Relaxed structures from a DFT study of the reaction O-Sn(NMe2)3* → O-Sn(NMe2)(NMeCH2)* + HNMe2 (hydrogen transfer between ligands; following O-H* + Sn(NMe2)4 → O-Sn(NMe2)3* + HNMe2; the grafted Sn is bonded to one O of the surface) on α-cristobalite SiO2(101) with 4.9 single silanols per nm²

They can include metastable forms and reference structures, such as a clean host or a free molecule. Learned potentials proposed many of the starting structures, and made any amorphous part.

A slab (C4H26N2O64Si32Sn), relaxed in r2SCAN+rVV10 with the first 40 atoms held:
129
Lattice="12.8567 0 0 -2.0524 12.6918 0 0 0 25" pbc="T T F"
H 7.08 2.814 6
H 3.353 5.987 6
H -0.375 9.16 6
H 8.755 12.333 6
H 1.73 0.184 6.474
H 10.859 3.357 6.474
H 7.132 6.53 6.474
H 3.405 9.703 6.474
O 5.86 1.102 7.332
O 2.133 4.275 7.332
O 11.262 7.448 7.332
O 7.535 10.621 7.332
Si 6.589 2.542 7.355
Si 2.862 5.715 7.355
Si -0.866 8.888 7.355
Si 8.264 12.061 7.355
Si 2.254 0.294 7.843
O 9.266 0.518 7.774
Si 11.383 3.467 7.843
O 5.539 3.691 7.774
Si 7.656 6.64 7.843
O 1.812 6.864 7.774
Si 3.929 9.813 7.843
O 10.942 10.037 7.774
O 0 2.816 7.898
O 9.129 5.989 7.898
O 5.402 9.162 7.898
O 1.675 12.335 7.898
Si 5.232 0.017 8.345
O 2.383 1.84 8.29
Si 1.505 3.19 8.345
O 11.512 5.013 8.29
Si 10.634 6.363 8.345
O 7.785 8.186 8.29
Si 6.907 9.536 8.345
O 4.058 11.358 8.29
O 7.806 2.577 8.414
O 4.078 5.75 8.414
O 0.351 8.923 8.414
O 9.48 12.096 8.414
Si 10.775 11.24 8.844
Si 9.103 1.717 8.85
O 10.407 2.671 8.864
Si 5.379 4.895 8.854
O 6.682 5.847 8.864
Si 1.648 8.067 8.857
O 2.955 9.017 8.864
O -0.773 12.188 8.866
O 5.288 0.626 9.842
O 1.545 3.795 9.84
O 10.641 6.992 9.834
O 6.974 10.162 9.822
O 8.881 1.132 10.337
O 10.532 10.67 10.333
O 5.186 4.348 10.36
O 1.431 7.538 10.37
O 5.491 8.509 11.241
O 1.775 11.643 11.24
Si 4.631 0.357 11.286
O 0.06 2.147 11.261
Si 0.894 3.535 11.29
O 9.247 5.313 11.289
Si 10.013 6.739 11.299
Si 6.303 9.911 11.257
O 5.293 11.135 11.543
O 3.619 1.567 11.629
O -0.098 4.763 11.624
O 8.994 7.935 11.673
Si 11.063 10.853 11.844
Si 9.392 1.313 11.861
Si 5.675 4.54 11.894
Si 1.932 7.708 11.902
O 10.861 0.666 12.029
O -0.33 10.195 11.984
O 7.144 3.909 12.102
O 3.409 7.087 12.061
O 9.521 2.873 12.254
O 5.771 6.096 12.326
O -1.642 12.409 12.27
Si 12.386 1.081 12.365
O 2.049 3.505 12.421
Si 8.692 4.255 12.39
O 11.198 6.745 12.4
Si 4.944 7.481 12.374
O 2.033 9.259 12.369
O 7.445 9.908 12.397
Si 1.178 10.632 12.36
O 5.754 0.32 12.46
O 8.351 0.542 12.833
Si 3.404 2.694 12.779
O 4.636 3.738 12.833
Si -0.343 5.882 12.767
Si 8.782 9.087 12.798
O 10.048 10.092 12.841
Si 5.071 12.179 12.758
O 0.916 6.893 12.863
O 12.562 1.724 13.841
O 5.168 8.14 13.846
O 1.246 11.342 13.809
O 8.836 4.869 13.885
H 5.06 9.099 13.937
O 4.944 11.287 14.097
O 3.265 1.976 14.214
O -0.655 5.147 14.188
H 9.725 5.085 14.189
H -0.38 4.226 14.261
O 8.645 8.48 14.293
H 0.275 1.174 14.455
H 7.865 7.943 14.46
H -1.289 10.966 14.896
H 4.367 11.523 14.879
Sn 3.127 0.191 14.995
N 1.169 0.224 15.594
C -1.548 11.618 15.729
H 10.223 11.762 15.71
H 2.112 10.195 15.83
H 5.267 1.045 16.307
N 3.517 11.661 16.339
C 4.702 0.128 16.48
H 1.437 2.04 16.631
H 3.584 9.581 16.574
C 2.851 10.386 16.611
H -1.291 11.107 16.668
C 0.936 1.078 16.762
H -0.137 1.275 16.856
H 4.305 11.767 16.971
H 4.221 0.194 17.465
H 2.353 10.372 17.588
H 1.275 0.622 17.703
